Relaxed structures from a DFT study of HfCp(NMe2)3 adsorbed on hydroxylated monoclinic HfO2(-111), with 2.3 terminal OH, 2.3 bridging OH and 2.3 H2O per nm²

They can include metastable forms and reference structures, such as a clean host or a free molecule. Learned potentials proposed many of the starting structures, and made any amorphous part.

A slab (C11H47Hf37N3O84), relaxed in r2SCAN+rVV10 with the first 54 atoms held:
182
Lattice="11.8704 0 0 -4.9449 11.0328 0 0 0 35" pbc="T T F"
H 5.781 0.335 5.001
H 0.175 4.016 5.002
H 6.436 7.677 5
H 2.74 1.61 5.149
H 3.403 8.965 5.148
O 3.085 2.509 5.249
H 2.27 3.106 5.204
H 9.008 5.277 5.155
H 8.532 6.772 5.204
O 3.746 9.864 5.249
H 2.93 10.46 5.204
O -2.521 6.178 5.25
O 6.57 0.337 5.549
O 7.226 7.679 5.548
O 0.965 4.016 5.55
H 7.351 2.435 5.778
H 1.745 6.111 5.779
H -3.86 9.795 5.774
O 7.866 3.129 6.224
O 2.26 6.805 6.224
O -3.345 10.486 6.223
O 10.631 0.476 6.784
O 5.026 4.154 6.785
O -0.58 7.831 6.784
O 4.208 0.469 6.934
O -1.397 4.146 6.936
O 4.867 7.824 6.936
Hf 9.511 2.274 7.338
Hf 3.906 5.952 7.338
Hf -1.699 9.63 7.337
Hf 3.778 2.548 7.42
Hf -1.828 6.225 7.42
Hf 4.438 9.903 7.42
O 8.237 0.675 7.487
O 2.632 4.353 7.487
O -2.974 8.031 7.483
Hf 6.253 0.118 7.598
O 1.75 1.951 7.561
Hf 0.649 3.796 7.598
O 8.016 5.628 7.565
Hf 6.913 7.473 7.598
O 2.41 9.307 7.561
Hf 0.501 0.396 7.899
Hf 6.766 4.074 7.9
Hf 1.161 7.751 7.899
O 5.815 2.093 8.199
O 0.21 5.771 8.199
O 6.476 9.449 8.198
O -0.583 2.231 8.48
O 5.682 5.909 8.48
O 0.077 9.586 8.479
O 8.479 3.11 8.806
O 2.873 6.789 8.806
O -2.731 10.466 8.805
O 3.736 2.844 9.462
O -1.868 6.52 9.461
O 4.398 10.198 9.46
O 6.617 0.16 9.84
O 1.014 3.838 9.841
O 7.279 7.515 9.84
O 0.205 0.29 10.021
O 6.47 3.97 10.022
O 0.865 7.645 10.022
Hf 5.458 1.995 10.365
Hf -0.142 5.67 10.361
Hf 6.122 9.348 10.36
O 4.207 0.412 10.614
Hf -0.264 2.291 10.617
O -1.399 4.091 10.612
Hf 6 5.969 10.623
O 4.867 7.768 10.611
Hf 0.396 9.644 10.617
O 9.645 1.682 10.808
Hf 8.509 3.485 10.809
O 4.04 5.36 10.811
Hf 2.905 7.161 10.812
O -1.567 9.036 10.807
Hf -2.701 10.838 10.809
Hf 8.393 0.1 11.036
Hf 2.791 3.776 11.046
Hf -2.817 7.453 11.04
O 1.771 1.801 11.398
O 8.034 5.481 11.403
O 2.431 9.158 11.396
O 7.233 1.936 11.572
O 1.629 5.613 11.578
O -3.979 9.291 11.575
O 4.517 2.932 11.946
O -1.086 6.609 11.941
O 5.179 10.287 11.939
O -0.254 2.629 12.63
O 6.008 6.307 12.639
O 0.405 9.972 12.632
O 8.826 3.536 12.942
O 3.225 7.224 12.946
O -2.38 10.891 12.941
O 2.427 3.665 13.193
O -3.171 7.351 13.187
O 3.092 11.025 13.181
Hf 1.479 1.696 13.524
Hf 7.739 5.374 13.534
Hf 2.139 9.05 13.526
Hf 7.587 1.956 13.793
Hf 1.991 5.637 13.805
Hf -3.618 9.317 13.799
O 0.239 0.136 13.888
O 5.606 1.398 13.874
O 6.506 3.805 13.907
O -0.002 5.084 13.894
O 0.901 7.488 13.894
O 6.263 8.768 13.898
Hf 4.474 3.233 13.995
Hf -1.136 6.895 13.974
Hf 5.129 10.575 13.971
Hf -1.278 3.495 14.092
Hf 4.989 7.171 14.113
Hf -0.612 10.851 14.093
O 9.636 1.617 14.484
O 4.026 5.294 14.455
O -1.578 8.972 14.491
O 3.21 1.613 14.645
O 9.487 5.299 14.634
O 3.882 8.985 14.637
O 0.384 2.666 15.199
O 6.694 6.375 15.182
O 1.047 10.017 15.201
H 0.891 3.4 15.596
H 7.202 7.113 15.572
H 1.567 10.735 15.61
O 7.284 1.602 15.841
O 1.658 5.316 15.845
O -3.952 9.02 15.85
O 5.128 3.104 16.109
H 11.132 0.451 16.25
H 5.959 2.552 16.167
H 0.349 6.264 16.183
O -0.445 6.888 16.163
H 6.617 9.98 16.205
O 5.817 10.592 16.172
H 8.117 1.598 16.323
H -0.063 7.774 16.25
H 2.427 5.324 16.433
H -3.148 9.003 16.378
H 3.48 7.295 16.699
H 4.569 2.915 16.912
H 2.236 2.093 17.038
H 5.086 6.607 17.061
H 6.811 5.12 17.258
C 4.164 6.984 17.507
H 4.171 0.7 17.561
H 1.952 3.588 17.943
C 2.349 2.572 18.02
H 1.602 6.755 18.026
H 4.397 7.905 18.064
H 6.921 2.619 18.188
C 6.749 4.83 18.299
N 3.752 2.583 18.439
N 3.545 5.975 18.352
C 4.243 1.218 18.531
H 1.725 2.019 18.737
H 5.285 1.192 18.848
C 6.794 3.506 18.791
C 2.272 6.488 18.853
H 3.654 0.631 19.249
Hf 4.441 4.355 19.282
C 6.566 5.694 19.405
H 6.482 6.77 19.359
H 1.765 5.746 19.47
H 2.418 7.397 19.456
C 6.64 3.546 20.195
C 6.499 4.902 20.578
H 6.614 2.695 20.861
H 2.771 2.271 20.954
N 3.363 4.279 21.001
H 3.832 6.292 21.401
C 2.744 3.131 21.624
H 6.356 5.263 21.586
H 1.692 3.333 21.876
C 3.357 5.429 21.88
H 2.331 5.729 22.14
H 3.251 2.849 22.56
H 3.891 5.232 22.823

A slab (C11H47Hf37N3O84), relaxed in r2SCAN+rVV10 with the first 54 atoms held:
182
Lattice="11.8704 0 0 -4.9449 11.0328 0 0 0 35" pbc="T T F"
H 5.781 0.335 5.001
H 0.175 4.016 5.002
H 6.436 7.677 5
H 2.74 1.61 5.149
H 3.403 8.965 5.148
O 3.085 2.509 5.249
H 2.27 3.106 5.204
H 9.008 5.277 5.155
O -2.521 6.178 5.25
H 8.532 6.772 5.204
O 3.746 9.864 5.249
H 2.93 10.46 5.204
O 6.57 0.337 5.549
O 7.226 7.679 5.548
O 0.965 4.016 5.55
H 7.351 2.435 5.778
H 1.745 6.111 5.779
H -3.86 9.795 5.774
O 7.866 3.129 6.224
O 2.26 6.805 6.224
O -3.345 10.486 6.223
O 10.631 0.476 6.784
O 5.026 4.154 6.785
O -0.58 7.831 6.784
O 4.208 0.469 6.934
O -1.397 4.146 6.936
O 4.867 7.824 6.936
Hf 9.511 2.274 7.338
Hf 3.906 5.952 7.338
Hf -1.699 9.63 7.337
Hf 3.778 2.548 7.42
Hf -1.828 6.225 7.42
Hf 4.438 9.903 7.42
O 8.237 0.675 7.487
O 2.632 4.353 7.487
O -2.974 8.031 7.483
Hf 6.253 0.118 7.598
O 1.75 1.951 7.561
Hf 0.649 3.796 7.598
O 8.016 5.628 7.565
Hf 6.913 7.473 7.598
O 2.41 9.307 7.561
Hf 0.501 0.396 7.899
Hf 6.766 4.074 7.9
Hf 1.161 7.751 7.899
O 5.815 2.093 8.199
O 0.21 5.771 8.199
O 6.476 9.449 8.198
O -0.583 2.231 8.48
O 5.682 5.909 8.48
O 0.077 9.586 8.479
O 8.479 3.11 8.806
O 2.873 6.789 8.806
O -2.731 10.466 8.805
O 3.743 2.852 9.458
O -1.865 6.531 9.456
O 4.401 10.21 9.461
O 6.62 0.164 9.84
O 1.016 3.836 9.838
O 7.28 7.523 9.838
O 0.207 0.292 10.022
O 6.467 3.967 10.022
O 0.864 7.654 10.024
Hf 5.467 1.992 10.357
Hf -0.143 5.672 10.356
Hf 6.121 9.353 10.358
O 4.205 0.412 10.587
Hf -0.264 2.292 10.617
O -1.399 4.09 10.598
Hf 6.001 5.971 10.614
O 4.863 7.773 10.59
Hf 0.393 9.657 10.638
O 9.648 1.684 10.816
Hf 8.509 3.483 10.809
O 4.045 5.36 10.825
Hf 2.902 7.17 10.804
O -1.559 9.04 10.833
Hf -2.693 10.844 10.814
Hf 8.391 0.107 11.044
Hf 2.79 3.777 11.033
Hf -2.817 7.455 11.033
O 1.773 1.803 11.394
O 8.041 5.48 11.382
O 2.426 9.171 11.392
O 7.232 1.935 11.575
O 1.629 5.618 11.562
O -3.973 9.302 11.577
O 4.502 2.888 11.945
O -1.1 6.589 11.933
O 5.174 10.283 11.943
O -0.239 2.645 12.631
O 6.034 6.356 12.614
O 0.42 10.054 12.662
O 8.851 3.543 12.94
O 3.236 7.236 12.927
O -2.35 10.918 12.965
O 8.042 0.012 13.202
O 2.433 3.688 13.175
O -3.181 7.345 13.173
Hf 1.493 1.709 13.519
Hf 7.754 5.383 13.505
Hf 2.145 9.06 13.516
O 6.485 3.833 13.726
Hf 7.611 1.986 13.814
Hf 1.991 5.654 13.78
O 0.893 7.489 13.802
Hf -3.604 9.319 13.784
O 0.257 0.141 13.887
O 0.011 5.085 13.911
O 6.274 8.774 13.899
Hf 4.483 3.25 13.963
Hf -1.134 6.903 13.962
Hf 5.141 10.583 13.973
O 5.64 1.427 14.05
Hf -1.264 3.503 14.099
Hf 4.995 7.194 14.077
Hf -0.605 10.866 14.185
O -1.579 8.952 14.438
O 9.665 1.607 14.472
O 4.03 5.319 14.45
O 3.223 1.676 14.637
O 9.488 5.304 14.633
O 3.886 8.985 14.636
O 0.398 2.66 15.21
O 6.631 6.308 15.192
O 1.057 9.892 15.186
H 0.911 3.38 15.619
H 7.151 7.011 15.625
O 1.679 5.422 15.839
O -3.947 8.987 15.833
O 7.43 2.186 15.871
H 1.511 10.41 15.861
O 5.272 3.533 16.11
H 5.523 4.471 16.076
O -0.425 6.942 16.135
H 6.156 3.027 16.163
H 0.392 6.348 16.173
H -0.091 7.847 16.241
H 6.631 9.962 16.201
O 5.837 10.582 16.17
H 11.157 0.438 16.254
H 8.24 2.156 16.383
H 2.477 5.432 16.375
H -3.143 8.941 16.356
H -2.41 10.964 16.514
H 4.517 1.698 16.858
C -1.475 10.775 17.027
C 4.503 0.691 17.237
H 2.071 2.323 17.514
H 3.188 3.678 17.705
H -1.722 8.691 17.824
C -1.147 9.604 17.767
C 5.466 0.103 18.087
C 2.442 3.063 18.231
H 6.381 0.575 18.414
C 0.087 9.827 18.409
H 1.594 3.711 18.495
H 11.382 0.236 18.786
H 7.469 8.995 18.866
H 0.605 9.123 19.044
N 3.007 2.429 19.407
Hf 3.28 0.422 19.458
H 0.387 1.593 19.536
C 0.156 0.531 19.628
N -3.57 10.78 19.667
C -3.87 9.364 19.758
H 4.235 4.072 19.926
H -2.958 8.773 19.877
C 3.467 3.414 20.362
H 11.437 0.39 20.547
H 7.364 9.152 20.63
H 2.64 4.059 20.695
H 6.011 0.8 20.751
H 3.89 2.927 21.241
N 4.105 0.077 21.285
C 5.5 0.324 21.59
H 1.094 10.427 21.832
H -2.565 10.334 22.192
C -1.515 10.513 22.422
H 5.603 0.993 22.457
H -1.053 9.557 22.71
H 3.478 0.139 23.301

A slab (C11H47Hf37N3O84), relaxed in r2SCAN+rVV10 with the first 54 atoms held:
182
Lattice="11.8704 0 0 -4.9449 11.0328 0 0 0 35" pbc="T T F"
H 5.781 0.335 5.001
H 0.175 4.016 5.002
H 6.436 7.677 5
H 2.74 1.61 5.149
H 3.403 8.965 5.148
O 3.085 2.509 5.249
H 2.27 3.106 5.204
H 9.008 5.277 5.155
O -2.521 6.178 5.25
H 8.532 6.772 5.204
O 3.746 9.864 5.249
H 2.93 10.46 5.204
O 6.57 0.337 5.549
O 7.226 7.679 5.548
O 0.965 4.016 5.55
H 7.351 2.435 5.778
H 1.745 6.111 5.779
H -3.86 9.795 5.774
O 7.866 3.129 6.224
O 2.26 6.805 6.224
O -3.345 10.486 6.223
O 10.631 0.476 6.784
O 5.026 4.154 6.785
O -0.58 7.831 6.784
O 4.208 0.469 6.934
O -1.397 4.146 6.936
O 4.867 7.824 6.936
Hf 9.511 2.274 7.338
Hf 3.906 5.952 7.338
Hf -1.699 9.63 7.337
Hf 3.778 2.548 7.42
Hf -1.828 6.225 7.42
Hf 4.438 9.903 7.42
O 8.237 0.675 7.487
O 2.632 4.353 7.487
O -2.974 8.031 7.483
Hf 6.253 0.118 7.598
O 1.75 1.951 7.561
Hf 0.649 3.796 7.598
O 8.016 5.628 7.565
Hf 6.913 7.473 7.598
O 2.41 9.307 7.561
Hf 0.501 0.396 7.899
Hf 6.766 4.074 7.9
Hf 1.161 7.751 7.899
O 5.815 2.093 8.199
O 0.21 5.771 8.199
O 6.476 9.449 8.198
O -0.583 2.231 8.48
O 5.682 5.909 8.48
O 0.077 9.586 8.479
O 8.479 3.11 8.806
O 2.873 6.789 8.806
O -2.731 10.466 8.805
O 3.738 2.847 9.467
O -1.866 6.522 9.459
O 4.398 10.199 9.459
O 6.617 0.162 9.841
O 1.016 3.839 9.842
O 7.278 7.516 9.838
O 0.206 0.292 10.021
O 6.47 3.969 10.022
O 0.865 7.646 10.022
Hf 5.456 1.998 10.371
Hf -0.141 5.669 10.36
Hf 6.121 9.348 10.359
O 4.205 0.414 10.611
Hf -0.263 2.293 10.618
O -1.399 4.091 10.607
Hf 6 5.968 10.618
O 4.867 7.769 10.612
Hf 0.396 9.646 10.617
O 9.646 1.683 10.809
Hf 8.51 3.483 10.809
O 4.039 5.361 10.808
Hf 2.905 7.16 10.811
O -1.565 9.037 10.808
Hf -2.701 10.84 10.808
Hf 8.392 0.101 11.037
Hf -2.816 7.454 11.035
Hf 2.794 3.777 11.053
O 1.771 1.804 11.4
O 8.036 5.481 11.394
O 2.432 9.157 11.397
O 7.232 1.938 11.577
O 1.629 5.612 11.578
O -3.981 9.291 11.572
O -1.089 6.603 11.939
O 5.178 10.287 11.939
O 4.52 2.936 11.963
O -0.252 2.641 12.631
O 6.004 6.297 12.633
O 0.409 9.99 12.628
O 8.829 3.537 12.942
O 3.23 7.217 12.947
O -2.383 10.887 12.934
O 2.432 3.674 13.205
O -3.17 7.353 13.18
O 3.094 11.026 13.18
Hf 1.478 1.697 13.524
Hf 7.746 5.375 13.522
Hf 2.138 9.055 13.526
Hf 7.591 1.956 13.8
Hf 1.99 5.643 13.803
Hf -3.618 9.318 13.79
O 0.238 0.135 13.884
O 5.606 1.408 13.895
O 6.515 3.808 13.934
O 0.003 5.09 13.907
O 0.894 7.495 13.867
O 6.262 8.77 13.895
Hf 4.478 3.227 14.023
Hf -1.136 6.9 13.971
Hf 5.127 10.577 13.97
Hf -1.276 3.5 14.099
Hf 4.997 7.173 14.106
Hf -0.615 10.855 14.094
O 9.641 1.619 14.483
O 4.03 5.296 14.495
O -1.581 8.978 14.487
O 3.205 1.605 14.626
O 9.49 5.304 14.628
O 3.88 8.983 14.634
O 0.383 2.657 15.203
O 6.709 6.378 15.153
O 1.044 10.015 15.195
H 7.207 7.117 15.549
H 0.894 3.37 15.625
H 1.567 10.735 15.602
O 7.295 1.539 15.832
O -3.95 9.002 15.847
O 1.653 5.398 15.851
H 5.926 2.448 16.216
O 5.088 2.984 16.163
H 0.35 6.334 16.202
O -0.453 6.944 16.161
H -0.087 7.838 16.23
H 6.623 9.981 16.2
O 5.821 10.589 16.17
H 11.13 0.45 16.254
H 8.127 1.542 16.316
H 2.452 5.415 16.386
H -3.135 9.016 16.359
H 7.25 4.421 16.538
H 4.683 6.095 16.837
H 5.082 7.835 16.917
H 4.903 3.37 17.069
C 4.553 7.011 17.428
H 3.483 7.277 17.416
C 7.645 4.52 17.538
H 8.111 6.694 17.653
H 2.643 3.465 17.803
C 8.086 5.726 18.131
H 7.528 2.448 18.342
H 4.144 1.606 18.394
H 3.001 5.088 18.441
C 7.781 3.485 18.498
C 3.117 4.019 18.628
N 4.526 3.661 18.765
N 5.035 6.826 18.78
C 4.612 2.255 19.149
H 5.444 8.875 19.105
H 5.649 1.939 19.265
Hf 5.978 5.099 19.3
H 2.548 3.782 19.539
C 8.472 5.439 19.463
C 4.887 8.04 19.556
H 3.833 8.351 19.611
C 8.288 4.052 19.686
H 4.098 2.072 20.104
H 8.842 6.157 20.18
H 8.485 3.523 20.606
H 5.255 7.89 20.571
H 3.82 5.375 20.955
N 5.901 5.259 21.322
C 4.524 5.342 21.792
H 7.846 5.228 22.107
H 4.256 4.481 22.42
C 6.812 5.272 22.441
H 4.361 6.252 22.387
H 6.69 6.188 23.039
H 6.634 4.424 23.119

A slab (C11H47Hf37N3O84), relaxed in r2SCAN+rVV10 with the first 54 atoms held:
182
Lattice="11.8704 0 0 -4.9449 11.0328 0 0 0 35" pbc="T T F"
H 5.781 0.335 5.001
H 0.175 4.016 5.002
H 6.436 7.677 5
H 2.74 1.61 5.149
H 3.403 8.965 5.148
O 3.085 2.509 5.249
H 2.27 3.106 5.204
H 9.008 5.277 5.155
O -2.521 6.178 5.25
H 8.532 6.772 5.204
O 3.746 9.864 5.249
H 2.93 10.46 5.204
O 6.57 0.337 5.549
O 7.226 7.679 5.548
O 0.965 4.016 5.55
H 7.351 2.435 5.778
H 1.745 6.111 5.779
H -3.86 9.795 5.774
O 7.866 3.129 6.224
O 2.26 6.805 6.224
O -3.345 10.486 6.223
O 10.631 0.476 6.784
O 5.026 4.154 6.785
O -0.58 7.831 6.784
O 4.208 0.469 6.934
O -1.397 4.146 6.936
O 4.867 7.824 6.936
Hf 9.511 2.274 7.338
Hf 3.906 5.952 7.338
Hf -1.699 9.63 7.337
Hf 3.778 2.548 7.42
Hf -1.828 6.225 7.42
Hf 4.438 9.903 7.42
O 8.237 0.675 7.487
O 2.632 4.353 7.487
O -2.974 8.031 7.483
Hf 6.253 0.118 7.598
O 1.75 1.951 7.561
Hf 0.649 3.796 7.598
O 8.016 5.628 7.565
Hf 6.913 7.473 7.598
O 2.41 9.307 7.561
Hf 0.501 0.396 7.899
Hf 6.766 4.074 7.9
Hf 1.161 7.751 7.899
O 5.815 2.093 8.199
O 0.21 5.771 8.199
O 6.476 9.449 8.198
O -0.583 2.231 8.48
O 5.682 5.909 8.48
O 0.077 9.586 8.479
O 8.479 3.11 8.806
O 2.873 6.789 8.806
O -2.731 10.466 8.805
O 3.74 2.854 9.461
O -1.863 6.529 9.458
O 4.401 10.207 9.456
O 6.619 0.167 9.838
O 1.014 3.842 9.84
O 7.281 7.514 9.838
O 0.205 0.297 10.024
O 6.471 3.97 10.022
O 0.862 7.645 10.022
Hf 5.461 1.998 10.358
Hf -0.139 5.67 10.357
Hf 6.123 9.349 10.356
O 4.202 0.417 10.59
Hf -0.267 2.301 10.638
O -1.4 4.089 10.588
Hf 6.001 5.969 10.617
O 4.867 7.767 10.599
Hf 0.396 9.648 10.614
O 9.651 1.684 10.833
Hf 8.517 3.488 10.814
O 4.042 5.361 10.815
Hf 2.903 7.16 10.809
O -1.56 9.037 10.825
Hf -2.703 10.847 10.804
Hf 8.393 0.099 11.033
Hf 2.785 3.784 11.044
Hf -2.816 7.454 11.033
O 1.765 1.815 11.392
O 8.038 5.48 11.394
O 2.436 9.157 11.383
O 7.237 1.946 11.577
O 1.627 5.612 11.575
O -3.976 9.295 11.562
O 4.514 2.928 11.942
O -1.103 6.566 11.945
O 5.166 10.267 11.933
O 6.025 6.321 12.631
O 0.428 10.032 12.614
O -0.242 2.696 12.663
O 3.244 7.22 12.941
O -2.37 10.912 12.927
O 8.859 3.561 12.966
O 2.436 3.688 13.202
O -3.172 7.365 13.175
O 3.084 11.022 13.173
Hf 1.485 1.704 13.516
Hf 7.758 5.385 13.519
Hf 2.147 9.06 13.506
O 0.879 7.51 13.73
O 0.233 0.132 13.804
Hf 7.605 1.963 13.783
Hf 2.004 5.662 13.815
Hf -3.615 9.33 13.78
O 5.613 1.418 13.897
O 6.521 3.818 13.887
O 6.275 8.761 13.909
Hf 4.479 3.227 13.972
O 0.033 5.103 14.047
Hf -1.123 6.926 13.963
Hf 5.13 10.579 13.962
Hf 5 7.179 14.099
Hf -0.61 10.87 14.077
Hf -1.266 3.508 14.186
O 9.63 1.595 14.439
O 4.059 5.284 14.472
O -1.576 8.995 14.452
O 3.225 1.629 14.636
O -2.383 5.351 14.637
O 3.882 8.981 14.633
O 0.398 2.536 15.185
O 6.662 6.338 15.21
O 1.026 9.986 15.192
H 7.175 7.059 15.617
H 1.546 10.69 15.624
O 7.259 1.63 15.832
O -3.928 9.092 15.838
H 0.853 3.056 15.858
O 1.82 5.855 15.872
O -0.338 7.202 16.113
H -0.09 8.14 16.083
O 5.841 10.615 16.136
H 11.124 0.486 16.24
H 5.969 2.602 16.198
O 5.175 3.222 16.169
H 0.545 6.696 16.164
H 6.656 10.018 16.173
H 5.55 4.111 16.255
H 8.061 1.588 16.357
H 2.629 5.826 16.387
H -3.131 9.101 16.376
H 8.813 3.61 16.503
H -1.08 5.372 16.887
C 9.744 3.413 17.02
C -1.096 4.359 17.252
H 8.271 5.916 17.506
C 10.066 2.232 17.747
H -2.499 7.286 17.683
H 9.491 1.318 17.789
C -0.14 3.761 18.103
C 8.634 6.666 18.215
C -0.576 2.447 18.402
H 0.772 4.227 18.445
H 7.778 7.307 18.475
H 5.776 3.734 18.796
H 6.88 1.499 18.876
H -0.062 1.734 19.031
N -2.664 6.049 19.397
Hf 9.534 4.051 19.464
H 6.607 5.12 19.545
C 6.41 4.051 19.638
N 7.655 3.308 19.678
C 7.401 1.883 19.767
H 8.332 1.321 19.884
H -1.466 7.717 19.91
C -2.224 7.049 20.348
H 6.774 1.65 20.64
H 5.826 3.893 20.557
H -3.062 7.682 20.674
H 0.324 4.649 20.756
H -1.796 6.574 21.232
N -1.503 3.751 21.294
C -0.131 4.109 21.589
H 0.491 3.225 21.8
H 8.715 2.831 22.201
C 9.751 3.087 22.425
H -0.073 4.764 22.471
H 10.287 2.163 22.694
H 9.756 3.732 23.315

A slab (H24Hf36O84), relaxed in r2SCAN+rVV10 with the first 54 atoms held:
144
Lattice="11.8704 0 0 -4.9449 11.0328 0 0 0 28" pbc="T T F"
H 5.781 0.335 5.001
H 0.175 4.016 5.002
H 6.436 7.677 5
H 2.74 1.61 5.149
H 3.403 8.965 5.148
O 3.085 2.509 5.249
H 2.27 3.106 5.204
H 9.008 5.277 5.155
O -2.521 6.178 5.25
H 8.532 6.772 5.204
O 3.746 9.864 5.249
H 2.93 10.46 5.204
O 6.57 0.337 5.549
O 0.965 4.016 5.55
O 7.226 7.679 5.548
H 7.351 2.435 5.778
H 1.745 6.111 5.779
H -3.86 9.795 5.774
O 7.866 3.129 6.224
O 2.26 6.805 6.224
O -3.345 10.486 6.223
O 10.631 0.476 6.784
O 5.026 4.154 6.785
O -0.58 7.831 6.784
O 4.208 0.469 6.934
O -1.397 4.146 6.936
O 4.867 7.824 6.936
Hf 9.511 2.274 7.338
Hf 3.906 5.952 7.338
Hf -1.699 9.63 7.337
Hf 3.778 2.548 7.42
Hf -1.828 6.225 7.42
Hf 4.438 9.903 7.42
O 8.237 0.675 7.487
O 2.632 4.353 7.487
O -2.974 8.031 7.483
Hf 6.253 0.118 7.598
O 1.75 1.951 7.561
Hf 0.649 3.796 7.598
O 8.016 5.628 7.565
Hf 6.913 7.473 7.598
O 2.41 9.307 7.561
Hf 0.501 0.396 7.899
Hf 6.766 4.074 7.9
Hf 1.161 7.751 7.899
O 5.815 2.093 8.199
O 0.21 5.771 8.199
O 6.476 9.449 8.198
O -0.583 2.231 8.48
O 5.682 5.909 8.48
O 0.077 9.586 8.479
O 8.479 3.11 8.806
O 2.873 6.789 8.806
O -2.731 10.466 8.805
O 3.737 2.844 9.463
O -1.868 6.522 9.461
O 4.398 10.201 9.46
O 6.617 0.162 9.839
O 1.013 3.838 9.84
O 7.279 7.516 9.841
O 0.205 0.292 10.021
O 6.471 3.97 10.022
O 0.864 7.646 10.021
Hf 5.46 1.994 10.364
Hf -0.144 5.671 10.361
Hf 6.121 9.35 10.361
O 4.207 0.414 10.614
Hf -0.265 2.292 10.619
O -1.4 4.092 10.613
Hf 6.002 5.969 10.62
O 4.868 7.769 10.611
Hf 0.396 9.644 10.615
O 9.645 1.685 10.814
Hf 8.509 3.487 10.812
O 4.04 5.36 10.809
Hf 2.906 7.162 10.81
O -1.566 9.038 10.81
Hf -2.701 10.84 10.809
Hf 8.393 0.101 11.039
Hf 2.788 3.778 11.043
Hf -2.818 7.453 11.042
O 1.77 1.804 11.399
O 8.034 5.481 11.406
O 2.434 9.16 11.394
O 7.232 1.939 11.575
O 1.628 5.612 11.575
O -3.977 9.294 11.573
O 4.519 2.937 11.947
O -1.089 6.606 11.942
O 5.175 10.287 11.939
O -0.252 2.637 12.633
O 6.008 6.302 12.635
O 0.41 9.975 12.627
O 8.817 3.539 12.949
O 3.226 7.223 12.941
O -2.379 10.902 12.943
O 2.43 3.668 13.193
O -3.174 7.353 13.189
O 3.092 11.026 13.188
Hf 1.48 1.702 13.529
Hf 7.737 5.379 13.545
Hf 2.143 9.049 13.524
Hf 7.589 1.96 13.803
Hf 1.99 5.642 13.8
Hf -3.618 9.322 13.8
O 0.235 0.143 13.873
O 5.603 1.399 13.866
O 6.499 3.809 13.94
O 0.002 5.086 13.906
O 0.898 7.491 13.874
O 6.264 8.774 13.892
Hf 4.482 3.238 13.984
Hf -1.135 6.9 13.976
Hf 5.128 10.578 13.974
Hf -1.278 3.499 14.096
Hf 4.997 7.175 14.106
Hf -0.61 10.849 14.082
O 9.63 1.622 14.486
O 4.027 5.297 14.462
O -1.575 8.974 14.479
O 9.489 5.303 14.635
O 3.883 8.977 14.639
O 3.215 1.62 14.662
O 0.381 2.661 15.202
O 6.675 6.377 15.178
O 1.043 10.013 15.195
H 0.889 3.379 15.621
H 7.182 7.083 15.615
H 1.566 10.72 15.616
O 7.247 1.64 15.846
O 1.67 5.367 15.849
O -3.947 9.06 15.846
H 5.949 2.515 16.197
O 5.059 3.001 16.184
H 0.36 6.308 16.2
O -0.443 6.916 16.16
H 6.617 9.996 16.203
O 5.811 10.6 16.16
H 11.11 0.463 16.259
H -0.081 7.808 16.259
H 8.034 1.666 16.398
H 2.471 5.386 16.382
H -3.155 9.038 16.39
H 4.421 2.389 16.568
